Relaxed surfaces of Ba3ScBi3 (Cmce)

Miller indices refer to the conventional cell with roughly a = 22.0 Å, b = 7.6 Å, c = 14.7 Å. A slab's termination, or an adsorbate's site, needn't be the most stable one. Unless it was free, the lattice is the bulk crystal's, which may come from another functional.

A (001) slab (12 Ba, 12 Bi and 4 Sc atoms), relaxed in r2SCAN+rVV10:
28
Lattice="7.4814 0 0 3.7407 10.8779 0 0 0 27.5541" pbc="T T F"
Ba 6.138 0 7.954
Bi 5.344 3.461 8.401
Ba 1.419 3.939 8.373
Ba 5.16 6.939 8.373
Bi 9.085 7.417 8.401
Bi 2.104 0 8.551
Sc 3.729 1.825 10.124
Sc 7.47 9.053 10.124
Bi 5.382 0 11.665
Bi 2.178 3.497 11.897
Bi 5.918 7.381 11.897
Ba 6.045 3.826 12.1
Ba 9.786 7.052 12.1
Ba 1.315 0 12.365
Ba 5.056 0 15.189
Ba 2.304 3.826 15.454
Ba 6.045 7.052 15.454
Bi 5.918 3.497 15.657
Bi 9.659 7.381 15.657
Bi 1.642 0 15.889
Sc 7.47 1.825 17.43
Sc 3.729 9.053 17.43
Bi 5.845 0 19.003
Bi 1.604 3.461 19.153
Ba 5.16 3.939 19.181
Ba 8.901 6.939 19.181
Bi 5.344 7.417 19.153
Ba 2.397 0 19.6

A (100) slab (12 Ba, 12 Bi and 4 Sc atoms), relaxed in r2SCAN+rVV10:
28
Lattice="7.4814 0 0 0 14.4951 0 0 0 23.4998" pbc="T T F"
Ba 1.429 2.023 8.02
Ba 5.17 5.224 8.02
Ba 2.312 9.271 8.02
Ba 6.053 12.472 8.02
Bi 5.341 1.693 8.224
Bi 1.6 5.555 8.224
Bi 5.881 8.94 8.224
Bi 2.14 12.802 8.224
Sc 3.741 0 9.893
Sc 0 7.248 9.893
Bi 2.121 1.554 11.75
Ba 6.163 2.184 11.75
Ba 2.423 5.064 11.75
Bi 5.861 5.694 11.75
Bi 1.62 8.802 11.75
Ba 5.059 9.431 11.75
Ba 1.318 12.311 11.75
Bi 5.361 12.941 11.75
Sc 3.741 0 13.607
Sc 0 7.248 13.607
Bi 5.341 1.693 15.276
Bi 1.6 5.555 15.276
Bi 5.881 8.94 15.276
Bi 2.14 12.802 15.276
Ba 1.429 2.023 15.48
Ba 5.17 5.224 15.48
Ba 2.312 9.271 15.48
Ba 6.053 12.472 15.48
